Crystal record: Hf3TaTi6Ir2 (R3m)

This crystal was built from Zr2Ti3Ir (R-3m; itself a constructed crystal) by replacing Zr by Ta, then replacing 75% of the Ta by Hf in an ordered pattern.

Structure relaxed by r2SCAN in our DFT code. Relaxed separately: PBEsol (our DFT code) and the machine-learned potential MACE-MPA-0.

Computing times, on virtual CPUs of a shared AMD EPYC server
Method | k-points | One run
r2SCAN (our DFT code) | 7×7×7 | 2.6 min on 1 CPU
PBEsol (our DFT code) | 7×7×7 | 1.7 min on 1 CPU
r2SCAN+rVV10 (VASP) | 7×7×7 | not given
MACE-MPA-0 | n/a | under 1 s on 1 CPU
One run is the wall time to compute the 12-atom cell from scratch, at fixed geometry with those k-points, plus any analysis of its bands, orbitals and charges, which differs between methods.

The density of states is a broadened average over interpolated bands, and can be 20% or more from the value at the Fermi level itself.

Trigonal, R3m (No. 160, hexagonal axes), with a = 5.462 Å, c = 24.564 Å
Ti 9b (0.5003, 0.0007, 0.2490), 9b (0.1654, 0.3309, 0.0846)
Hf 3a (0, 0, 0.8131), 3a (0, 0, 0.3104), 3a (0, 0, 0.6877)
Ta 3a (0, 0, 0.1882)
Ir 3a (0, 0, 0.9998), 3a (0, 0, 0.4999)

At 0 K, r2SCAN finds no imaginary vibration at the zone centre.

Property | r2SCAN | PBEsol | MACE-MPA-0
Formation energy (eV/atom) | −0.447 | −0.419 | −0.376
Volume per atom (Å³) | 17.63 | 17.14 | 17.77
Bulk modulus (GPa) | n/a | 160 | 148
Density of states within 0.4 eV of E_F (states/eV per atom) | 1.09 | 1.10 | n/a
Shear modulus (GPa) | n/a | 64 | 61
Debye temperature from elasticity (K) | n/a | 308 | 303

It has no band gap in r2SCAN, and the states at the Fermi level are mainly Ti d and Hf d.